Relaxed surfaces of CuInMg2Se4 (I-42m)

Miller indices refer to the conventional cell with roughly a = 5.9 Å, c = 11.6 Å. A slab's termination, or an adsorbate's site, needn't be the most stable one. Unless it was free, the lattice is the bulk crystal's, which may come from another functional.

A (102) slab (5 Cu, 5 In, 10 Mg and 20 Se atoms), relaxed in r2SCAN+rVV10:
40
Lattice="5.8658 0 0 0 16.5562 0 0 0 22.7724" pbc="T T F"
Se 1.458 8.279 7.031
Se 1.344 16.474 7.007
Se 1.504 12.353 7.056
Se 1.43 4.072 7.19
Cu 2.44 10.321 7.72
Mg 2.686 14.414 7.655
Mg 2.654 6.227 7.754
In 2.55 1.9 7.926
Se 4.388 10.396 9.107
Mg 0.142 12.398 9.143
In 0.129 8.369 9.214
Cu 0.366 16.544 9.207
Mg 0.016 4.129 9.347
Se 4.631 14.608 9.273
Se 4.595 1.898 9.454
Se 4.464 6.224 9.463
Mg 3.043 10.365 11.235
Se 1.605 4.165 11.37
Cu 2.95 6.2 11.386
Se 1.605 8.235 11.403
Se 1.495 12.411 11.418
In 3.12 14.478 11.386
Se 1.495 16.545 11.354
Mg 3.043 2.035 11.538
Se 4.464 6.176 13.309
Se 4.595 10.501 13.318
Mg 0.016 8.27 13.425
Se 4.631 14.348 13.499
Mg 0.142 0.002 13.63
In 0.129 4.03 13.558
Cu 0.366 12.412 13.566
Se 4.388 2.003 13.666
In 2.55 10.5 14.846
Mg 2.654 6.173 15.018
Cu 2.44 2.078 15.052
Mg 2.686 14.542 15.117
Se 1.43 8.327 15.582
Se 1.504 0.047 15.716
Se 1.458 4.121 15.741
Se 1.344 12.481 15.765

A (110) slab (3 Cu, 3 In, 6 Mg and 12 Se atoms), relaxed in r2SCAN+rVV10 with the first 8 atoms held:
24
Lattice="7.164 0 0 -2.3611 6.7637 0 0 0 24.814" pbc="T T F"
Se 3.563 2.557 11.318
Mg 3.582 0 11.422
Mg -1.181 3.382 11.422
Se -1.199 5.939 11.527
Cu 0 0 13.496
Se -0.022 2.431 13.496
In 2.401 3.382 13.496
Se 2.501 5.983 13.496
Se 3.427 2.654 7.001
Se -1.29 6.003 7.179
Mg 3.288 0.318 7.731
Mg 5.586 3.554 7.731
Cu 2.619 3.227 9.163
In 7.11 0.038 9.367
Se 0.148 2.631 9.355
Se 2.368 5.757 9.355
Se -1.139 5.896 15.395
Se 3.626 2.512 15.623
Mg -1.11 3.364 15.652
Mg 1.261 6.703 15.652
Cu 2.064 3.621 17.028
In 6.853 0.221 17.131
Se 0.077 2.634 17.793
Se 2.341 5.823 17.793

A (101) slab (6 Cu, 6 In, 12 Mg and 24 Se atoms), relaxed in r2SCAN+rVV10 with the first 22 atoms held:
48
Lattice="7.164 0 0 -2.3611 10.7034 0 0 0 30.0663" pbc="T T F"
Se -0.099 1.571 11.807
Se 2.302 6.923 11.807
Cu 4.763 1.078 12.412
Cu 0 6.429 12.412
Se 3.601 3.125 13.017
Se -1.162 8.477 13.017
Mg 1.181 2.685 13.723
Mg 3.582 8.037 13.723
Se 0.022 4.893 14.296
Se 2.423 10.245 14.296
In 4.763 4.292 15.033
In 0 9.644 15.033
Se 1.199 1.15 15.77
Se 3.601 6.502 15.77
Mg 5.943 0.548 16.344
Mg 1.181 5.9 16.344
Se 4.663 2.648 17.049
Se -0.099 8 17.049
Cu 2.361 2.155 17.654
Cu 4.763 7.507 17.654
Se 1.199 4.203 18.259
Se 3.601 9.554 18.259
Se 1.345 7.615 7.531
Se 6.064 2.311 7.609
Cu 6.738 0.273 8.226
Mg -0.71 7.049 8.701
Mg 3.941 1.826 8.881
Se 2.476 3.851 8.968
Se 4.854 8.989 9.159
In 0.122 3.181 9.75
In 2.324 8.434 9.681
Se -1.142 5.361 10.524
Se 1.266 10.693 10.556
Mg 3.551 4.817 11.071
Mg -1.172 10.189 11.134
Mg 1.179 9.145 18.928
Mg 5.967 3.719 19.001
Se 4.714 5.932 19.503
Se 2.327 0.598 19.551
In 7.024 0.096 20.315
In 2.32 5.216 20.379
Se 1.042 7.489 20.909
Se 5.966 2.285 21.103
Mg 3.468 2.072 21.27
Mg -1.465 7.349 21.305
Cu 2.819 8.474 21.871
Se 2.381 3.904 22.492
Se 4.78 9.338 22.502

A (101) slab (6 Cu, 6 In, 12 Mg and 24 Se atoms), relaxed in r2SCAN+rVV10:
48
Lattice="5.8658 0 0 0 13.0722 0 0 0 30.0663" pbc="T T F"
Se 1.27 4.617 7.51
Se 4.281 11.103 7.616
Cu 5.846 12.567 8.247
Mg 2.687 3.079 8.728
Mg 5.575 9.302 8.847
Se 4.285 7.186 8.946
Se 1.593 0.766 9.16
In 0.077 5.308 9.607
In 3.053 11.763 9.811
Se 4.409 3.321 10.528
Se 1.499 9.799 10.549
Mg 0.014 1.336 11.146
Mg 3.001 7.735 11.059
Se 1.53 5.786 11.76
Se 4.549 12.335 11.85
Cu 2.968 3.929 12.385
Cu 0.062 10.404 12.416
Se 1.579 2.027 13.041
Se 4.502 8.529 12.99
Mg 0.033 6.498 13.694
Mg 2.958 13.061 13.738
Se 4.338 4.56 14.307
Se 1.441 11.08 14.298
In 2.967 9.092 15.014
In 0.034 2.62 15.052
Se 4.374 0.632 15.768
Se 1.405 7.152 15.76
Mg 0.026 11.723 16.328
Mg 2.966 5.214 16.372
Se 4.512 9.685 17.025
Se 1.569 3.183 17.076
Cu 2.995 1.308 17.651
Cu 0.035 7.783 17.681
Se 1.616 12.449 18.217
Se 4.463 5.926 18.306
Mg 2.947 10.376 18.92
Mg 0.069 3.977 19.007
Se 4.432 1.913 19.517
Se 1.476 8.391 19.538
In 0.12 13.021 20.255
In 3.01 6.404 20.459
Se 4.526 10.946 20.907
Se 1.352 4.526 21.12
Mg 2.642 2.41 21.219
Mg 5.62 8.633 21.338
Cu 2.913 12.218 21.82
Se 1.348 0.609 22.45
Se 4.203 7.095 22.556

A (211) slab (4 Cu, 4 In, 8 Mg and 16 Se atoms), relaxed in r2SCAN+rVV10 with the first 12 atoms held:
32
Lattice="7.164 0 0 -0.0403 10.9607 0 0 0 24.2982" pbc="T T F"
Cu 2.361 6.261 10.369
Se 0.059 6.983 10.665
Mg 1.181 2.346 11.009
Se 5.924 3.07 11.418
In 7.124 9.391 11.649
Se 4.7 10.272 12.009
Mg 5.943 5.476 12.289
Se 3.523 6.279 12.504
Cu 4.763 1.561 12.929
Se 2.461 2.283 13.224
Mg 3.542 8.606 13.569
Se 1.122 9.33 13.978
Se 6.011 4.918 7.456
Se 4.602 0.769 7.804
Mg 1.114 5.773 8.237
Se 3.008 7.773 8.501
Cu 6.568 0.306 8.736
In 4.924 3.05 9.003
Mg 5.058 6.538 9.133
Se 2.453 3.949 9.399
Mg 3.612 10.082 9.59
Se 1.203 10.959 9.985
In 2.413 4.667 14.35
Se 7.103 5.554 14.549
Cu 6.659 7.874 14.874
Mg 1.251 0.794 14.995
Se 5.989 1.605 15.037
Mg 5.533 3.975 15.798
Se 4.659 8.423 15.868
In 4.325 10.903 16.218
Se 3.44 4.917 16.6
Se 2.318 0.829 17.241

A (114) slab (5 Cu, 5 In, 10 Mg and 20 Se atoms), relaxed in r2SCAN+rVV10 with the first 12 atoms held:
40
Lattice="8.2955 0 0 4.1478 10.1457 0 0 0 26.3087" pbc="T T F"
Mg 6.222 10.103 11.946
Mg 10.369 10.103 11.946
Se 2.178 2.514 11.975
Se 6.117 2.514 11.975
Cu 4.148 3.334 13.14
In 8.296 3.334 13.14
Se 8.296 5.936 13.051
Se 4.148 5.765 13.171
Mg 6.222 6.712 14.334
Mg 10.369 6.712 14.334
Se 6.117 9.268 14.363
Se 10.474 9.268 14.363
Se 6.55 9 7.117
Se 4.192 3.06 8.212
Se 8.479 2.29 8.256
In 3.426 0.732 8.426
Cu 0.858 0.074 8.556
Mg 7.838 7.589 8.801
Se 10.157 6.103 9.358
Mg 6.436 3.13 9.486
Mg 1.969 3.528 9.525
Se 6.221 5.743 9.513
Se 4.154 9.275 10.633
Se 8.3 9.448 10.581
Cu 8.261 5.86 10.735
In 4.075 6.681 10.713
Se 4.023 2.527 15.434
Se 8.311 2.367 15.568
In 8.308 10.052 15.618
Cu 4.164 9.973 15.709
Mg 6.163 3.362 16.383
Se 10.209 5.907 16.745
Se 6.252 5.892 16.813
Mg 2.042 3.291 16.981
Cu 8.227 7.113 17.259
In 4.054 7.226 17.314
Se 8.414 9.287 18.045
Se 3.942 9.575 18.074
Mg 2.113 0.325 18.656
Se 1.952 2.641 19.301

A (114) slab (8 Cu, 8 In, 16 Mg and 32 Se atoms), relaxed in r2SCAN+rVV10 with the first 11 atoms held:
64
Lattice="8.2955 0 0 4.1478 10.1457 0 0 0 33.4727" pbc="T T F"
Cu 4.148 10.089 15.528
In 8.296 10.089 15.528
Se 8.296 2.374 15.559
Mg 2.074 3.32 16.722
Mg 6.222 3.32 16.722
Se 6.326 5.877 16.751
Se 10.265 5.877 16.751
Se 4.148 9.299 17.827
In 4.148 6.697 17.916
Cu 8.296 6.697 17.916
Se 8.296 9.128 17.947
Se 6.605 9.06 7.133
Se 8.448 2.346 8.214
Se 4.199 3.148 8.191
In 3.477 0.803 8.432
Cu 0.894 0.155 8.515
Mg 7.852 7.65 8.857
Mg 1.939 3.621 9.433
Se 10.124 6.19 9.427
Mg 6.436 3.2 9.485
Se 6.288 5.804 9.634
Se 4.185 9.323 10.591
Se 8.318 9.535 10.597
In 4.084 6.727 10.717
Cu 8.305 5.992 10.933
Mg 6.292 0.014 11.907
Mg 2.06 0.066 11.916
Se 2.168 2.632 11.882
Se 6.122 2.544 11.971
Cu 4.124 3.318 13.134
In 8.302 3.305 13.141
Se 4.112 5.756 13.143
Se 8.275 5.912 13.253
Mg 6.131 6.746 14.348
Se 6.122 9.307 14.318
Se 10.471 9.289 14.326
Mg 10.408 6.741 14.359
Se 4.147 2.545 15.434
Se 2.193 2.472 19.131
Se 6.117 2.485 19.137
Mg 6.218 10.06 19.137
Mg 10.37 10.078 19.117
Se 8.263 5.857 20.18
In 8.313 3.248 20.316
Cu 4.155 3.309 20.325
Se 4.152 5.745 20.343
Mg 10.319 6.694 21.401
Mg 6.246 6.7 21.48
Se 10.491 9.249 21.533
Se 6.119 9.249 21.571
Se 4.026 2.501 22.604
Se 8.312 2.32 22.747
In 8.329 10.023 22.798
Cu 4.155 9.923 22.913
Mg 6.169 3.361 23.534
Se 10.202 5.892 23.833
Se 6.251 5.881 23.967
Mg 2.042 3.286 24.143
Cu 8.235 7.094 24.411
In 4.039 7.205 24.437
Se 8.419 9.259 25.224
Se 3.936 9.531 25.275
Mg 2.11 0.298 25.817
Se 1.944 2.619 26.457

A (111) slab (6 Cu, 6 In, 12 Mg and 24 Se atoms), relaxed in r2SCAN+rVV10 with the first 20 atoms held:
48
Lattice="8.2955 0 0 -4.1478 12.3968 0 0 0 25.5657" pbc="T T F"
Mg 2.074 2.058 10.578
Mg 6.222 2.058 10.578
Se -1.969 9.666 11.079
Se 1.969 9.666 11.079
Cu 0 11.009 11.556
In 4.148 11.009 11.556
Se 4.148 6.189 11.934
Se 0 6.119 12.131
Mg -2.074 7.563 12.533
Mg 2.074 7.563 12.533
Se 1.969 2.774 13.033
Se 6.326 2.774 13.033
Cu 0 4.117 13.51
In 4.148 4.117 13.51
Se 0 11.693 13.888
Se 4.148 11.623 14.085
Mg 2.074 0.671 14.487
Mg 6.222 0.671 14.487
Se -2.178 8.278 14.987
Se 2.178 8.278 14.987
Se -2.206 10.897 7.08
Se 2.206 10.897 7.08
Se 0 7.494 8.064
In 0 11.666 8.051
Cu 4.148 11.695 8.11
Se 4.148 7.329 8.309
Mg -2.122 8.779 8.589
Mg 2.122 8.779 8.589
Se 2.18 4.059 9.046
Se 6.115 4.059 9.046
In 0 5.388 9.532
Cu 4.148 5.36 9.573
Se 0 0.685 10.026
Se 4.148 0.618 10.252
In 0 9.598 15.427
Cu 4.148 9.781 15.694
Mg 2.009 5.987 15.945
Mg 6.287 5.987 15.945
Se 0 4.565 15.951
Se 4.148 4.628 16.13
Cu 4.148 2.281 16.788
Se 2.075 1.256 16.989
Se 6.221 1.256 16.989
Mg -2.162 11.262 17.758
Mg 2.162 11.262 17.758
Se 0 9.965 17.98
In 0 2.768 18.139
Se 4.148 9.847 18.081
